Relaxed structures: P-31c Ti3O(0001) on P-3m1 Mg3Sb2(0001)

3 cells of Ti3O(0001) on 4 of Mg3Sb2(0001), with [10-10] along [11-20]; the film is strained by +2.7% and +2.7% in the plane and −1.5% along its normal. The learned potential PET-MAD placed the film on the substrate, for up to three pairs of terminations. DFT then relaxed up to 6 Å on each side of the interface, with the rest of the substrate held and the rest of the film rigid, and the same atoms of each slab alone.

The interface (48 Mg, 18 O, 32 Sb and 54 Ti atoms), relaxed in r2SCAN+rVV10:
152
Lattice="9.1181 0 0 -4.5591 7.8965 0 0 0 56" pbc="T T F"
Mg 2.277 1.322 7.614
Mg 6.837 1.322 7.614
Mg -0.002 5.27 7.614
Mg 4.557 5.27 7.614
Sb -0.002 2.638 8.326
Sb 4.557 2.638 8.326
Sb -2.281 6.586 8.326
Sb 2.278 6.586 8.326
Mg 0.008 0.003 10.062
Mg 4.567 0.003 10.062
Mg -2.272 3.952 10.062
Mg 2.287 3.952 10.062
Sb 2.28 1.315 11.651
Sb 6.839 1.315 11.651
Sb 0.001 5.263 11.651
Sb 4.56 5.263 11.651
Mg 0 2.632 12.657
Mg 4.559 2.632 12.657
Mg -2.28 6.58 12.657
Mg 2.279 6.58 12.657
Mg 2.28 1.316 14.574
Mg 6.839 1.316 14.574
Mg 0 5.264 14.574
Mg 4.559 5.264 14.574
Sb 0 2.632 15.58
Sb 4.559 2.632 15.58
Sb -2.28 6.58 15.58
Sb 2.279 6.58 15.58
Mg 0 0 17.217
Mg 4.559 0 17.217
Mg -2.279 3.948 17.217
Mg 2.28 3.948 17.217
Sb 2.28 1.316 18.855
Sb 6.839 1.316 18.855
Sb 0 5.264 18.855
Sb 4.559 5.264 18.855
Mg 0 2.632 19.86
Mg 4.559 2.632 19.86
Mg -2.28 6.58 19.86
Mg 2.279 6.58 19.86
Mg 2.28 1.316 21.777
Mg 6.839 1.316 21.777
Mg 0 5.264 21.777
Mg 4.559 5.264 21.777
Sb 0 2.632 22.783
Sb 4.559 2.632 22.783
Sb -2.28 6.58 22.783
Sb 2.279 6.58 22.783
Mg 0 0 24.42
Mg 4.559 0 24.42
Mg -2.279 3.948 24.42
Mg 2.28 3.948 24.42
Sb 2.28 1.316 26.058
Sb 6.839 1.316 26.058
Sb 0 5.264 26.058
Sb 4.559 5.264 26.058
Mg 0 2.632 27.063
Mg 4.559 2.632 27.063
Mg -2.28 6.58 27.063
Mg 2.279 6.58 27.063
Mg 2.28 1.316 28.981
Mg 6.839 1.316 28.981
Mg 0 5.264 28.981
Mg 4.559 5.264 28.981
Sb 4.635 2.568 29.992
Sb 0.033 2.738 30.025
Sb -2.368 6.551 30.012
Sb 2.245 6.563 30.152
Mg -0.057 0.193 31.151
Mg -0.3 7.784 31.485
Mg 2.735 3.856 31.552
Mg -2.106 3.885 31.936
Mg 2.213 6.334 33.549
Sb 2.557 1.406 33.637
Mg 0.715 3.506 33.591
Mg -3.414 6.93 33.63
Sb 8.089 1.175 33.68
Mg 5.358 1.518 33.72
Sb -0.722 5.874 33.708
Sb 4.728 4.354 33.825
Ti 3.852 0.308 35.99
Ti -0.765 3.082 36.037
Ti 2.395 3.162 36.014
Ti 6.788 0.352 36.066
Ti 0.772 0.57 36.056
Ti -2.379 5.628 36.053
Ti 0.839 5.585 36.076
Ti 3.869 5.828 36.081
Ti 5.334 2.983 36.17
Ti 0.788 2.221 38.225
Ti 3.752 2.156 38.224
Ti 6.928 2.194 38.243
Ti -0.816 4.853 38.218
Ti 2.373 4.852 38.245
Ti 0.764 7.401 38.246
Ti -2.268 7.462 38.209
Ti 5.316 4.74 38.262
Ti 3.792 7.496 38.256
O -0.72 1.325 39.471
O 2.278 1.304 39.457
O -2.266 3.935 39.472
O 3.813 3.915 39.478
O -0.761 6.573 39.459
O 2.297 6.575 39.478
Ti 3.767 0.402 40.689
Ti 6.893 0.406 40.691
Ti 0.78 0.48 40.695
Ti -0.784 3.047 40.695
Ti 2.338 3.035 40.694
Ti 5.337 3.089 40.692
Ti -2.232 5.672 40.688
Ti 0.774 5.724 40.685
Ti 3.777 5.673 40.696
Ti 6.848 2.146 42.901
Ti 0.73 2.208 42.902
Ti 3.848 2.211 42.9
Ti -0.711 4.844 42.9
Ti 2.289 4.778 42.901
Ti 5.289 4.841 42.902
Ti -2.27 7.41 42.901
Ti 0.73 7.473 42.902
Ti 3.848 7.476 42.9
O -0.752 1.31 44.13
O 5.327 1.313 44.127
O 0.768 3.945 44.127
O 3.808 3.942 44.13
O -3.791 6.578 44.127
O -0.752 6.574 44.13
Ti 0.738 0.413 45.332
Ti 3.844 0.416 45.328
Ti 6.844 0.472 45.325
Ti -0.715 3.049 45.328
Ti 5.297 3.045 45.332
Ti 2.285 3.104 45.325
Ti -2.274 5.737 45.325
Ti 0.738 5.677 45.332
Ti 3.844 5.681 45.328
Ti 0.766 2.082 47.581
Ti 3.711 2.242 47.579
Ti 6.943 2.246 47.58
Ti 5.325 4.714 47.581
Ti -0.848 4.874 47.579
Ti 2.384 4.878 47.58
Ti 0.766 7.346 47.581
Ti -2.175 7.51 47.58
Ti 3.711 7.506 47.579
O -0.75 1.31 48.498
O 2.286 1.312 48.501
O -2.273 3.944 48.501
O 3.809 3.942 48.498
O -0.75 6.575 48.498
O 2.286 6.576 48.501

The strained slab of P-31c Ti3O(0001) alone (18 O and 54 Ti atoms), relaxed in r2SCAN+rVV10:
72
Lattice="9.1181 0 0 -4.5591 7.8965 0 0 0 25.6" pbc="T T F"
Ti 0.811 0.433 6.575
Ti 6.878 0.446 6.576
Ti 3.859 0.452 6.571
Ti -0.7 3.084 6.571
Ti 2.319 3.078 6.576
Ti 5.37 3.065 6.575
Ti -2.24 5.71 6.576
Ti 0.811 5.697 6.575
Ti 3.859 5.717 6.571
Ti 0.793 2.16 8.724
Ti 3.79 2.232 8.728
Ti 6.917 2.233 8.723
Ti 5.352 4.793 8.724
Ti -0.769 4.864 8.728
Ti 2.358 4.865 8.723
Ti 0.793 7.425 8.724
Ti -2.201 7.497 8.723
Ti 3.79 7.497 8.728
O -0.725 1.328 9.97
O 2.315 1.329 9.972
O -2.244 3.962 9.972
O 3.834 3.96 9.97
O -0.724 6.592 9.97
O 2.315 6.594 9.972
Ti 3.796 0.428 11.191
Ti 6.908 0.43 11.19
Ti 0.8 0.493 11.19
Ti -0.763 3.061 11.191
Ti 2.349 3.062 11.19
Ti 5.359 3.126 11.19
Ti -2.21 5.694 11.19
Ti 3.796 5.693 11.191
Ti 0.8 5.758 11.19
Ti 0.755 2.228 13.397
Ti 3.872 2.231 13.396
Ti 6.873 2.165 13.397
Ti 2.314 4.797 13.397
Ti -0.687 4.863 13.396
Ti 5.314 4.86 13.397
Ti -2.245 7.429 13.397
Ti 0.755 7.492 13.397
Ti 3.872 7.495 13.396
O -0.727 1.329 14.626
O 5.352 1.333 14.623
O 0.793 3.965 14.623
O 3.832 3.961 14.626
O -3.766 6.597 14.623
O -0.727 6.593 14.626
Ti 0.762 0.432 15.827
Ti 3.869 0.436 15.824
Ti 6.869 0.492 15.821
Ti -0.69 3.068 15.824
Ti 2.309 3.124 15.821
Ti 5.321 3.064 15.827
Ti 0.762 5.696 15.827
Ti 3.869 5.7 15.824
Ti -2.249 5.756 15.821
Ti 0.791 2.101 18.076
Ti 3.735 2.261 18.075
Ti 6.968 2.265 18.076
Ti 5.35 4.733 18.076
Ti -0.824 4.894 18.075
Ti 2.409 4.897 18.076
Ti 0.79 7.365 18.076
Ti -2.15 7.529 18.076
Ti 3.735 7.526 18.075
O -0.725 1.33 18.994
O 2.311 1.331 18.996
O -2.248 3.963 18.996
O 3.834 3.962 18.994
O -0.725 6.594 18.994
O 2.311 6.595 18.996

The interface (48 Mg, 18 O, 32 Sb and 54 Ti atoms), relaxed in r2SCAN+rVV10:
152
Lattice="9.1181 0 0 -4.5591 7.8965 0 0 0 56" pbc="T T F"
Mg 2.277 1.322 7.479
Mg 6.837 1.322 7.479
Mg -0.002 5.27 7.479
Mg 4.557 5.27 7.479
Sb -0.002 2.638 8.191
Sb 4.557 2.638 8.191
Sb -2.281 6.586 8.191
Sb 2.278 6.586 8.191
Mg 0.008 0.003 9.927
Mg 4.567 0.003 9.927
Mg -2.272 3.952 9.927
Mg 2.287 3.952 9.927
Sb 2.28 1.315 11.516
Sb 6.839 1.315 11.516
Sb 0.001 5.263 11.516
Sb 4.56 5.263 11.516
Mg 0 2.632 12.521
Mg 4.559 2.632 12.521
Mg -2.28 6.58 12.521
Mg 2.279 6.58 12.521
Mg 2.28 1.316 14.439
Mg 6.839 1.316 14.439
Mg 0 5.264 14.439
Mg 4.559 5.264 14.439
Sb 0 2.632 15.444
Sb 4.559 2.632 15.444
Sb -2.28 6.58 15.444
Sb 2.279 6.58 15.444
Mg 0 0 17.082
Mg 4.559 0 17.082
Mg -2.279 3.948 17.082
Mg 2.28 3.948 17.082
Sb 2.28 1.316 18.719
Sb 6.839 1.316 18.719
Sb 0 5.264 18.719
Sb 4.559 5.264 18.719
Mg 0 2.632 19.725
Mg 4.559 2.632 19.725
Mg -2.28 6.58 19.725
Mg 2.279 6.58 19.725
Mg 2.28 1.316 21.642
Mg 6.839 1.316 21.642
Mg 0 5.264 21.642
Mg 4.559 5.264 21.642
Sb 0 2.632 22.648
Sb 4.559 2.632 22.648
Sb -2.28 6.58 22.648
Sb 2.279 6.58 22.648
Mg 0 0 24.285
Mg 4.559 0 24.285
Mg -2.279 3.948 24.285
Mg 2.28 3.948 24.285
Sb 2.28 1.316 25.922
Sb 6.839 1.316 25.922
Sb 0 5.264 25.922
Sb 4.559 5.264 25.922
Mg 0 2.632 26.928
Mg 4.559 2.632 26.928
Mg -2.28 6.58 26.928
Mg 2.279 6.58 26.928
Mg 2.28 1.316 28.845
Mg 6.839 1.316 28.845
Mg 0 5.264 28.845
Mg 4.559 5.264 28.845
Sb 4.639 2.558 29.863
Sb 0.013 2.74 29.907
Sb -2.381 6.542 29.869
Sb 2.261 6.584 29.982
Mg -0.025 0.229 31.153
Mg 2.592 3.856 31.228
Mg -0.311 7.721 31.316
Mg -2.197 3.914 31.961
Mg 5.202 1.651 33.348
Mg 0.646 3.374 33.33
Mg -3.27 6.611 33.328
Sb 2.43 1.238 33.462
Sb 7.963 1.226 33.594
Sb 4.284 4.297 33.553
Sb -0.521 5.917 33.557
Mg 2.322 6.437 33.568
O 5.342 1.231 35.224
O 0.881 3.743 35.217
O -3.627 6.541 35.229
Ti 0.858 0.297 36.184
Ti 3.926 0.337 36.168
Ti 6.849 0.324 36.171
Ti 5.43 2.929 36.209
Ti -0.644 2.977 36.196
Ti 2.361 2.966 36.165
Ti 0.882 5.495 36.176
Ti -2.213 5.582 36.193
Ti 3.959 5.661 36.163
Ti 2.438 4.728 38.349
Ti 0.866 2.046 38.355
Ti 3.867 2.085 38.352
Ti 6.981 2.096 38.363
Ti -0.703 4.724 38.363
Ti 5.421 4.662 38.364
Ti 0.852 7.284 38.357
Ti -2.148 7.361 38.351
Ti 3.856 7.372 38.357
O -0.656 1.198 39.586
O 2.382 1.197 39.587
O -2.179 3.828 39.593
O 3.902 3.825 39.584
O -0.662 6.459 39.585
O 2.381 6.459 39.587
Ti 3.867 0.293 40.814
Ti 6.978 0.297 40.812
Ti 0.861 0.358 40.808
Ti -0.692 2.925 40.814
Ti 2.419 2.929 40.812
Ti 5.42 2.99 40.808
Ti -2.14 5.561 40.812
Ti 0.861 5.622 40.808
Ti 3.867 5.558 40.814
Ti 6.944 2.03 43.016
Ti 0.826 2.093 43.016
Ti 3.943 2.096 43.015
Ti -0.616 4.728 43.015
Ti 2.385 4.662 43.016
Ti 5.385 4.725 43.016
Ti -2.174 7.294 43.016
Ti 0.826 7.357 43.016
Ti 3.943 7.36 43.015
O -0.657 1.194 44.247
O 5.422 1.198 44.237
O 0.863 3.83 44.237
O 3.902 3.826 44.247
O -3.696 6.462 44.237
O -0.657 6.458 44.247
Ti 3.938 0.297 45.449
Ti 6.943 0.356 45.449
Ti -0.621 2.929 45.449
Ti 2.384 2.988 45.449
Ti -2.175 5.62 45.449
Ti 3.938 5.561 45.449
Ti 0.833 0.3 45.451
Ti 5.392 2.933 45.451
Ti 0.833 5.565 45.451
Ti 0.789 2.03 47.635
Ti 7.021 2.036 47.635
Ti 3.906 2.164 47.637
Ti 2.462 4.668 47.635
Ti 5.348 4.662 47.635
Ti -0.653 4.796 47.637
Ti -2.097 7.3 47.635
Ti 0.789 7.295 47.635
Ti 3.906 7.428 47.637
O -0.655 1.199 48.617
O 3.904 3.831 48.617
O -0.655 6.463 48.617

The strained slab of P-31c Ti3O(0001) alone (18 O and 54 Ti atoms), relaxed in r2SCAN+rVV10:
72
Lattice="9.1181 0 0 -4.5591 7.8965 0 0 0 26.88" pbc="T T F"
O 5.42 1.189 6.753
O 0.861 3.821 6.753
O -3.698 6.453 6.753
Ti 0.87 0.238 7.703
Ti 3.966 0.345 7.701
Ti 6.872 0.348 7.706
Ti 5.429 2.87 7.703
Ti -0.593 2.977 7.701
Ti 2.313 2.98 7.706
Ti 0.87 5.502 7.703
Ti -2.246 5.612 7.706
Ti 3.966 5.61 7.701
Ti 0.864 2.024 9.884
Ti 3.866 2.085 9.881
Ti 6.982 2.086 9.883
Ti -0.693 4.717 9.881
Ti 2.423 4.718 9.883
Ti 5.423 4.656 9.884
Ti 0.864 7.288 9.884
Ti 3.866 7.349 9.881
Ti -2.136 7.35 9.883
O -0.657 1.187 11.115
O 2.384 1.189 11.119
O -2.175 3.821 11.119
O 3.902 3.819 11.115
O -0.657 6.451 11.115
O 2.384 6.453 11.119
Ti 3.868 0.286 12.34
Ti 6.979 0.29 12.338
Ti 0.862 0.351 12.334
Ti -0.691 2.918 12.34
Ti 2.42 2.922 12.338
Ti 5.421 2.983 12.334
Ti -2.139 5.554 12.338
Ti 0.862 5.615 12.334
Ti 3.868 5.551 12.34
Ti 6.945 2.023 14.542
Ti 0.827 2.086 14.542
Ti 3.944 2.089 14.541
Ti -0.615 4.721 14.541
Ti 2.386 4.655 14.542
Ti 5.386 4.718 14.542
Ti -2.173 7.287 14.542
Ti 0.827 7.35 14.542
Ti 3.944 7.353 14.541
O -0.656 1.187 15.773
O 5.423 1.19 15.763
O 0.864 3.823 15.763
O 3.903 3.819 15.773
O -3.695 6.455 15.763
O -0.656 6.451 15.773
Ti 0.834 0.293 16.977
Ti 3.939 0.29 16.975
Ti 6.944 0.349 16.975
Ti -0.62 2.922 16.975
Ti 5.393 2.926 16.977
Ti 2.385 2.981 16.975
Ti -2.174 5.613 16.975
Ti 0.834 5.558 16.977
Ti 3.939 5.554 16.975
Ti 0.79 2.023 19.161
Ti 7.022 2.029 19.161
Ti 3.907 2.156 19.163
Ti 2.463 4.661 19.161
Ti 5.349 4.655 19.161
Ti -0.652 4.789 19.163
Ti -2.096 7.293 19.161
Ti 0.79 7.288 19.161
Ti 3.907 7.421 19.163
O -0.654 1.192 20.142
O 3.905 3.824 20.142
O -0.654 6.456 20.142

The interface (48 Mg, 18 O, 32 Sb and 54 Ti atoms), relaxed in r2SCAN+rVV10:
152
Lattice="9.1181 0 0 -4.5591 7.8965 0 0 0 56" pbc="T T F"
Mg 2.277 1.322 7.586
Mg 6.837 1.322 7.586
Mg -0.002 5.27 7.586
Mg 4.557 5.27 7.586
Sb -0.002 2.638 8.298
Sb 4.557 2.638 8.298
Sb -2.281 6.586 8.298
Sb 2.278 6.586 8.298
Mg 0.008 0.003 10.034
Mg 4.567 0.003 10.034
Mg -2.272 3.952 10.034
Mg 2.287 3.952 10.034
Sb 2.28 1.315 11.623
Sb 6.839 1.315 11.623
Sb 0.001 5.263 11.623
Sb 4.56 5.263 11.623
Mg 0 2.632 12.629
Mg 4.559 2.632 12.629
Mg -2.28 6.58 12.629
Mg 2.279 6.58 12.629
Mg 2.28 1.316 14.546
Mg 6.839 1.316 14.546
Mg 0 5.264 14.546
Mg 4.559 5.264 14.546
Sb 0 2.632 15.552
Sb 4.559 2.632 15.552
Sb -2.28 6.58 15.552
Sb 2.279 6.58 15.552
Mg 0 0 17.189
Mg 4.559 0 17.189
Mg -2.279 3.948 17.189
Mg 2.28 3.948 17.189
Sb 2.28 1.316 18.826
Sb 6.839 1.316 18.826
Sb 0 5.264 18.826
Sb 4.559 5.264 18.826
Mg 0 2.632 19.832
Mg 4.559 2.632 19.832
Mg -2.28 6.58 19.832
Mg 2.279 6.58 19.832
Mg 2.28 1.316 21.749
Mg 6.839 1.316 21.749
Mg 0 5.264 21.749
Mg 4.559 5.264 21.749
Sb 0 2.632 22.755
Sb 4.559 2.632 22.755
Sb -2.28 6.58 22.755
Sb 2.279 6.58 22.755
Mg 0 0 24.392
Mg 4.559 0 24.392
Mg -2.279 3.948 24.392
Mg 2.28 3.948 24.392
Sb 2.28 1.316 26.029
Sb 6.839 1.316 26.029
Sb 0 5.264 26.029
Sb 4.559 5.264 26.029
Mg 0 2.632 27.035
Mg 4.559 2.632 27.035
Mg -2.28 6.58 27.035
Mg 2.279 6.58 27.035
Mg 2.28 1.316 28.953
Mg 6.839 1.316 28.953
Mg 0 5.264 28.953
Mg 4.559 5.264 28.953
Sb 2.262 6.648 29.825
Sb -2.28 6.536 29.973
Sb 0.029 2.611 30.075
Sb 4.526 2.609 30.061
Mg 6.826 3.921 31.349
Mg 2.3 4.239 31.342
Mg 0.361 0.043 31.724
Mg -0.251 7.833 31.698
Sb 3.806 5.846 33.309
Sb 0.861 5.789 33.394
Sb 2.361 0.806 33.739
Sb 6.867 2.991 34.004
Mg 0.548 3.003 34.056
Mg 4.078 3.065 34.061
Mg 6.869 0.149 34.542
Mg -2.289 5.819 34.537
O 5.434 0.487 35.992
O 8.28 0.489 36.012
O 0.767 3.155 36.004
O 3.814 3.178 36.011
O -0.921 5.804 36.069
O 5.493 5.81 36.076
Ti 0.659 1.432 37.001
Ti 3.927 1.432 36.979
Ti 2.285 3.951 37.033
Ti -0.694 4.071 37.023
Ti 5.274 4.078 37.038
Ti 0.639 6.689 36.979
Ti 3.945 6.687 36.996
Ti 6.848 1.329 37.142
Ti -2.265 6.644 37.229
Ti 2.332 2.234 39.205
Ti 0.76 4.946 39.227
Ti 3.778 4.889 39.236
Ti 2.327 7.489 39.236
Ti -0.778 2.266 39.257
Ti 5.315 2.323 39.25
Ti -2.226 4.876 39.279
Ti -0.744 7.546 39.276
Ti -3.811 7.602 39.269
O 2.291 0.526 40.48
O 8.351 0.523 40.479
O 6.844 3.14 40.482
O 3.793 3.153 40.467
O -0.747 5.787 40.484
O 2.287 5.769 40.467
Ti 0.762 1.353 41.698
Ti 3.761 1.417 41.706
Ti 6.88 1.419 41.703
Ti -0.798 4.05 41.706
Ti 5.322 3.985 41.698
Ti 2.321 4.051 41.703
Ti 0.762 6.617 41.698
Ti -2.238 6.684 41.703
Ti 3.761 6.682 41.706
Ti -0.711 2.248 43.898
Ti 2.284 2.319 43.895
Ti 5.289 2.25 43.897
Ti 0.73 4.882 43.897
Ti 3.848 4.88 43.898
Ti -2.275 4.951 43.895
Ti -3.829 7.514 43.897
Ti -0.711 7.513 43.898
Ti 2.284 7.583 43.895
O 5.325 0.519 45.126
O 8.365 0.52 45.127
O 0.766 3.151 45.126
O 3.806 3.152 45.127
O -0.753 5.785 45.127
O 5.325 5.783 45.126
Ti 6.844 1.343 46.337
Ti 0.721 1.421 46.339
Ti 3.848 1.423 46.334
Ti 2.285 3.975 46.337
Ti -0.711 4.055 46.334
Ti 5.28 4.053 46.339
Ti -2.274 6.607 46.337
Ti 0.721 6.685 46.339
Ti 3.848 6.687 46.334
Ti -0.761 2.275 48.492
Ti 2.288 2.257 48.492
Ti 5.327 2.272 48.494
Ti -2.271 4.89 48.492
Ti 0.768 4.904 48.494
Ti 3.799 4.907 48.492
Ti -3.791 7.536 48.494
Ti -0.761 7.539 48.492
Ti 2.288 7.522 48.492

The strained slab of P-31c Ti3O(0001) alone (18 O and 54 Ti atoms), relaxed in r2SCAN+rVV10:
72
Lattice="9.1181 0 0 -4.5591 7.8965 0 0 0 25.6" pbc="T T F"
O 5.323 0.538 6.602
O 8.362 0.543 6.612
O 0.764 3.17 6.602
O 3.803 3.175 6.612
O -0.756 5.808 6.612
O 5.323 5.803 6.602
Ti 6.841 1.292 7.516
Ti 0.658 1.481 7.519
Ti 3.915 1.48 7.514
Ti 2.282 3.924 7.516
Ti -0.644 4.113 7.514
Ti 5.217 4.113 7.519
Ti -2.277 6.556 7.516
Ti 0.658 6.745 7.519
Ti 3.915 6.745 7.514
Ti -0.785 2.277 9.756
Ti 2.319 2.272 9.752
Ti 5.323 2.325 9.757
Ti -2.24 4.904 9.752
Ti 3.774 4.909 9.756
Ti 0.764 4.958 9.757
Ti -0.785 7.542 9.756
Ti 2.319 7.536 9.752
Ti -3.795 7.59 9.757
O 2.283 0.537 10.982
O 8.36 0.537 10.982
O 3.801 3.169 10.982
O 6.842 3.169 10.982
O -0.758 5.801 10.982
O 2.283 5.801 10.982
Ti 0.76 1.372 12.199
Ti 3.759 1.437 12.207
Ti 6.878 1.439 12.203
Ti 5.319 4.004 12.199
Ti -0.8 4.069 12.207
Ti 2.319 4.071 12.203
Ti 0.76 6.636 12.199
Ti -2.24 6.703 12.203
Ti 3.759 6.701 12.207
Ti -0.713 2.268 14.398
Ti 2.282 2.339 14.396
Ti 5.287 2.27 14.398
Ti 0.728 4.902 14.398
Ti 3.846 4.9 14.398
Ti -2.277 4.971 14.396
Ti -3.831 7.534 14.398
Ti -0.713 7.532 14.398
Ti 2.282 7.603 14.396
O 5.323 0.538 15.627
O 8.363 0.54 15.628
O 0.764 3.17 15.627
O 3.803 3.172 15.628
O -0.756 5.804 15.628
O 5.323 5.803 15.627
Ti 0.719 1.44 16.84
Ti 3.846 1.442 16.835
Ti 6.841 1.362 16.838
Ti 2.282 3.994 16.838
Ti -0.713 4.074 16.835
Ti 5.278 4.073 16.84
Ti -2.277 6.627 16.838
Ti 0.719 6.705 16.84
Ti 3.846 6.706 16.835
Ti -0.763 2.294 18.993
Ti 2.285 2.277 18.993
Ti 5.325 2.291 18.994
Ti -2.274 4.909 18.993
Ti 0.766 4.923 18.994
Ti 3.796 4.926 18.993
Ti 2.285 7.541 18.993
Ti -3.793 7.555 18.994
Ti -0.763 7.559 18.993
